Relaxed structures: P63mc BeO(11-20) on P212121 Ag2SiO3(001)

3 cells of BeO(11-20) on 2 of Ag2SiO3(001), with [0001] along [100]; the film is strained by +4.2% and +0.2% in the plane and −0.5% along its normal. The learned potential PET-MAD placed the film on the substrate, for up to three pairs of terminations. DFT then relaxed up to 6 Å on each side of the interface, with the rest of the substrate held and the rest of the film rigid, and the same atoms of each slab alone.

The interface (40 Ag, 72 Be, 132 O and 20 Si atoms), relaxed in r2SCAN+rVV10:
264
Lattice="4.551 0 0 0 13.9951 0 0 0 53.76" pbc="T T F"
Ag 2.228 3.841 6.719
O 0.857 5.483 6.704
Ag 2.228 10.839 6.719
O 0.857 12.48 6.704
Si 0.276 5.887 8.115
Si 0.276 12.885 8.115
Ag 0.026 2.423 8.176
Ag 0.026 9.421 8.176
O 4.107 0.311 8.328
O 4.107 7.309 8.328
O 3.71 4.683 8.509
O 3.71 11.68 8.509
O 1.866 3.052 9.383
O 1.408 5.716 9.363
O 1.866 10.05 9.383
O 1.408 12.713 9.363
Si 2.497 4.51 9.62
Si 2.497 11.508 9.62
Ag 2.741 0.867 9.999
Ag 2.741 7.865 9.999
O 3.188 4.656 11.087
O 3.188 11.653 11.087
Ag 0.061 2.832 11.182
Ag 0.061 9.829 11.182
Ag 4.511 6.362 11.649
Ag 4.511 13.36 11.649
O 1.38 1.079 11.817
O 1.38 8.077 11.817
Ag 1.829 4.428 12.759
Ag 1.829 11.425 12.759
Si 2.044 0.983 13.298
Si 2.044 7.981 13.298
O 3.176 2.179 13.416
O 3.176 9.176 13.416
O 2.69 6.538 13.566
O 2.69 13.536 13.566
O 0.414 3.958 14.289
O 0.414 10.956 14.289
O 0.9 1.32 14.44
O 0.9 8.318 14.44
Si 4.32 2.515 14.558
Si 4.32 9.513 14.558
Ag 4.105 6.069 15.097
Ag 4.105 13.066 15.097
O 3.623 2.427 16.027
O 3.623 9.425 16.027
Ag 2.177 4.162 16.13
Ag 2.177 11.16 16.13
Ag 2.374 0.663 16.702
Ag 2.374 7.661 16.702
O 0.928 5.926 16.805
O 0.928 12.924 16.805
Ag 0.446 2.57 17.735
Ag 0.446 9.567 17.735
Si 0.231 6.014 18.274
Si 0.231 13.012 18.274
O 3.651 4.819 18.392
O 3.651 11.816 18.392
O 4.137 0.459 18.543
O 4.137 7.457 18.543
O 1.861 3.039 19.266
O 1.861 10.037 19.266
O 1.375 5.678 19.416
O 1.375 12.675 19.416
Si 2.507 4.482 19.534
Si 2.507 11.48 19.534
Ag 2.722 0.929 20.074
Ag 2.722 7.926 20.074
O 3.203 4.57 21.003
O 3.203 11.568 21.003
Ag 0.098 2.836 21.106
Ag 0.098 9.833 21.106
Ag 4.453 6.334 21.679
Ag 4.453 13.332 21.679
O 1.348 1.071 21.782
O 1.348 8.069 21.782
Ag 1.829 4.428 22.711
Ag 1.829 11.425 22.711
Si 2.044 0.983 23.25
Si 2.044 7.981 23.25
O 3.176 2.179 23.369
O 3.176 9.176 23.369
O 2.69 6.538 23.519
O 2.69 13.536 23.519
O 0.414 3.958 24.242
O 0.414 10.956 24.242
O 0.9 1.32 24.392
O 0.9 8.318 24.392
Si 4.32 2.515 24.511
Si 4.32 9.513 24.511
Ag 4.105 6.069 25.05
Ag 4.105 13.066 25.05
O 3.536 9.436 25.919
O 3.688 2.424 26.02
Ag 2.144 11.21 26.07
Ag 2.259 4.181 26.161
Ag 2.347 0.782 26.609
O 0.816 5.75 26.745
Ag 2.309 7.555 26.652
O 1.003 13.075 26.874
Ag 0.417 9.467 27.505
Ag 0.51 2.76 27.854
Si 0.136 6.002 28.214
O 3.969 7.435 28.297
O 3.843 11.715 28.339
Si 0.451 12.876 28.393
O 3.584 4.792 28.472
O 2.107 9.741 28.708
O 4.463 0.266 29.033
Ag 2.93 1.694 29.345
O 1.331 5.921 29.305
Si 2.703 11.083 29.354
O 1.591 12.305 29.435
O 1.719 3.34 29.661
Si 2.455 4.799 29.73
Ag 3.066 7.841 30.249
Ag 0.765 9.394 30.647
O 3.292 10.668 30.787
O 3.17 5.306 31.029
Ag 3.777 13.582 30.984
Be 3.581 6.059 32.346
O 2.88 7.645 32.429
Be 3.582 10.951 32.354
O 0.612 1.485 32.486
O 2.876 2.931 32.518
O 0.617 6.188 32.507
O 0.662 10.906 32.483
Be 1.349 2.864 32.615
O 2.909 12.437 32.558
Be 3.644 1.651 32.734
Be 1.346 7.484 32.683
Be 1.377 12.233 32.725
O 0.658 3.794 33.73
Be 3.486 3.834 33.718
Be 1.23 5.348 33.701
O 0.672 8.503 33.723
Be 3.511 8.486 33.675
Be 1.255 10.029 33.723
O 2.959 10.054 33.674
Be 1.24 0.706 33.767
O 2.953 0.7 33.813
O 2.931 5.345 33.751
O 0.677 13.161 33.795
Be 3.525 13.171 33.841
O 0.675 1.489 35.124
O 2.946 3.039 35.127
Be 1.238 3.053 35.12
O 0.674 6.149 35.108
Be 3.512 6.142 35.065
Be 1.235 7.692 35.116
O 2.946 7.714 35.069
O 0.687 10.813 35.102
Be 3.522 10.795 35.073
O 2.952 12.359 35.137
Be 3.514 1.508 35.166
Be 1.246 12.355 35.163
O 0.672 3.824 36.44
Be 3.511 3.835 36.441
Be 1.239 5.381 36.431
O 2.949 5.38 36.435
O 0.674 8.484 36.432
Be 3.51 8.474 36.42
Be 1.242 10.029 36.436
O 2.953 10.031 36.421
Be 1.24 0.713 36.453
O 2.948 0.697 36.456
Be 3.517 13.143 36.463
O 0.673 13.152 36.452
O 0.676 1.487 37.776
Be 3.513 1.486 37.775
Be 1.237 3.039 37.776
O 2.951 3.038 37.776
O 0.676 6.152 37.776
Be 3.513 6.151 37.775
Be 1.237 7.704 37.776
O 2.951 7.703 37.776
O 0.676 10.818 37.776
Be 3.513 10.816 37.775
Be 1.237 12.369 37.776
O 2.951 12.368 37.776
Be 1.237 0.707 39.113
O 2.951 0.705 39.113
O 0.676 3.82 39.113
Be 3.513 3.819 39.113
Be 1.237 5.372 39.113
O 2.951 5.37 39.113
O 0.676 8.485 39.113
Be 3.513 8.484 39.113
Be 1.237 10.037 39.113
O 2.951 10.035 39.113
Be 3.513 13.149 39.113
O 0.676 13.15 39.113
Be 3.513 1.486 40.45
O 2.951 3.038 40.45
Be 3.513 6.151 40.45
O 2.951 7.703 40.45
Be 3.513 10.816 40.45
O 2.951 12.368 40.45
O 0.676 1.487 40.45
Be 1.237 3.039 40.45
O 0.676 6.152 40.45
Be 1.237 7.704 40.45
O 0.676 10.818 40.45
Be 1.237 12.369 40.45
Be 1.237 0.707 41.787
O 2.951 0.705 41.787
O 0.676 3.82 41.787
Be 3.513 3.818 41.787
Be 1.237 5.372 41.787
O 2.951 5.37 41.787
O 0.676 8.485 41.787
Be 3.513 8.484 41.787
Be 1.237 10.037 41.787
O 2.951 10.035 41.787
Be 3.513 13.149 41.787
O 0.676 13.15 41.787
O 0.676 1.487 43.124
Be 3.513 1.486 43.124
Be 1.237 3.039 43.124
O 2.951 3.038 43.124
O 0.676 6.152 43.124
Be 3.513 6.151 43.124
Be 1.237 7.704 43.124
O 2.951 7.703 43.124
O 0.676 10.818 43.124
Be 3.513 10.816 43.124
Be 1.237 12.369 43.124
O 2.951 12.368 43.124
Be 1.24 0.704 44.437
O 2.949 0.71 44.45
Be 3.517 3.822 44.436
Be 1.24 5.369 44.437
O 2.949 5.375 44.45
Be 3.517 8.487 44.436
Be 1.24 10.034 44.437
O 2.949 10.04 44.45
Be 3.517 13.152 44.436
O 0.675 3.815 44.451
O 0.675 8.48 44.451
O 0.675 13.145 44.451
O 0.669 1.488 45.813
Be 3.506 1.5 45.837
Be 1.231 3.025 45.84
O 2.945 3.036 45.811
O 0.669 6.154 45.813
Be 3.506 6.165 45.837
Be 1.231 7.69 45.84
O 2.945 7.701 45.811
O 0.669 10.819 45.813
Be 3.506 10.83 45.837
Be 1.231 12.355 45.84
O 2.945 12.366 45.811
Be 1.366 0.532 46.9
Be 3.641 3.994 46.897
Be 1.366 5.197 46.9
Be 3.641 8.659 46.897
Be 1.366 9.862 46.9
Be 3.641 13.324 46.897
O 2.888 0.661 47.072
O 0.612 3.864 47.073
O 2.888 5.326 47.072
O 0.612 8.529 47.073
O 2.888 9.991 47.072
O 0.612 13.194 47.073

The strained slab of P63mc BeO(11-20) alone (72 Be and 72 O atoms), relaxed in r2SCAN+rVV10:
144
Lattice="4.551 0 0 0 13.9951 0 0 0 28" pbc="T T F"
O 0.62 1.544 6.703
O 2.896 2.999 6.704
O 0.62 6.208 6.704
O 2.896 7.664 6.704
O 0.62 10.873 6.703
O 2.896 12.329 6.704
Be 3.649 1.669 6.872
Be 1.373 2.874 6.872
Be 3.649 6.334 6.872
Be 1.373 7.539 6.872
Be 3.649 10.999 6.872
Be 1.373 12.204 6.872
Be 1.234 0.703 7.931
Be 3.51 3.84 7.931
Be 1.234 5.368 7.931
Be 3.51 8.505 7.931
Be 1.234 10.033 7.931
Be 3.51 13.17 7.931
O 2.953 0.712 7.962
O 0.678 3.831 7.962
O 2.953 5.377 7.962
O 0.678 8.496 7.962
O 2.953 10.042 7.962
O 0.678 13.161 7.962
O 0.68 1.494 9.328
Be 3.518 1.495 9.339
Be 1.243 3.048 9.339
O 2.955 3.049 9.327
O 0.68 6.158 9.327
Be 3.518 6.16 9.339
Be 1.243 7.713 9.339
O 2.955 7.714 9.327
O 0.68 10.824 9.327
Be 3.518 10.825 9.339
Be 1.243 12.378 9.339
O 2.955 12.379 9.327
Be 1.242 0.717 10.653
O 2.953 0.712 10.657
O 0.677 3.83 10.657
Be 3.518 3.826 10.653
Be 1.242 5.382 10.653
O 2.953 5.377 10.657
O 0.677 8.495 10.657
Be 3.517 8.491 10.653
Be 1.242 10.047 10.653
O 2.953 10.043 10.657
O 0.677 13.161 10.657
Be 3.517 13.156 10.653
O 0.68 1.496 11.99
Be 3.517 1.495 11.99
Be 1.242 3.048 11.991
O 2.956 3.047 11.99
O 0.68 6.161 11.99
Be 3.517 6.16 11.99
Be 1.242 7.713 11.991
O 2.956 7.712 11.99
O 0.68 10.826 11.99
Be 3.517 10.825 11.99
Be 1.242 12.378 11.991
O 2.956 12.377 11.99
Be 1.242 0.716 13.328
O 2.956 0.714 13.328
O 0.68 3.829 13.328
Be 3.517 3.827 13.327
Be 1.242 5.381 13.328
O 2.956 5.379 13.328
O 0.68 8.494 13.328
Be 3.517 8.492 13.327
Be 1.242 10.046 13.328
O 2.956 10.044 13.328
O 0.68 13.159 13.328
Be 3.517 13.157 13.327
O 0.68 1.496 14.665
Be 3.517 1.495 14.665
Be 1.242 3.048 14.665
O 2.956 3.047 14.665
O 0.68 6.161 14.665
Be 3.517 6.16 14.665
Be 1.242 7.713 14.665
O 2.956 7.712 14.665
O 0.68 10.826 14.665
Be 3.517 10.825 14.665
Be 1.242 12.378 14.665
O 2.956 12.377 14.665
Be 1.242 0.716 16.002
O 2.956 0.714 16.002
O 0.68 3.829 16.002
Be 3.517 3.827 16.002
Be 1.242 5.381 16.002
O 2.956 5.379 16.002
O 0.68 8.494 16.002
Be 3.517 8.492 16.002
Be 1.242 10.046 16.002
O 2.956 10.044 16.002
O 0.68 13.159 16.002
Be 3.517 13.157 16.002
O 0.68 1.496 17.339
Be 3.517 1.495 17.339
Be 1.242 3.048 17.339
O 2.956 3.047 17.339
O 0.68 6.161 17.339
Be 3.517 6.16 17.339
Be 1.242 7.713 17.339
O 2.956 7.712 17.339
O 0.68 10.826 17.339
Be 3.517 10.825 17.339
Be 1.242 12.378 17.339
O 2.956 12.377 17.339
Be 1.245 0.713 18.652
O 2.954 0.719 18.664
O 0.68 3.823 18.666
Be 3.522 3.831 18.651
Be 1.245 5.378 18.652
O 2.954 5.384 18.664
O 0.68 8.488 18.666
Be 3.522 8.496 18.651
Be 1.245 10.043 18.652
O 2.954 10.049 18.664
O 0.68 13.153 18.666
Be 3.522 13.161 18.651
O 0.674 1.497 20.028
O 2.95 3.045 20.025
O 0.674 6.162 20.028
O 2.95 7.71 20.025
O 0.674 10.827 20.028
O 2.95 12.375 20.025
Be 3.511 1.509 20.052
Be 1.236 3.033 20.055
Be 3.511 6.174 20.052
Be 1.236 7.698 20.055
Be 3.511 10.839 20.052
Be 1.236 12.363 20.055
Be 1.371 0.541 21.114
Be 3.646 4.003 21.112
Be 1.371 5.206 21.114
Be 3.646 8.668 21.112
Be 1.371 9.871 21.114
Be 3.646 13.333 21.112
O 2.893 0.67 21.286
O 0.617 3.873 21.288
O 2.893 5.335 21.286
O 0.617 8.538 21.288
O 2.893 10 21.286
O 0.617 13.203 21.288
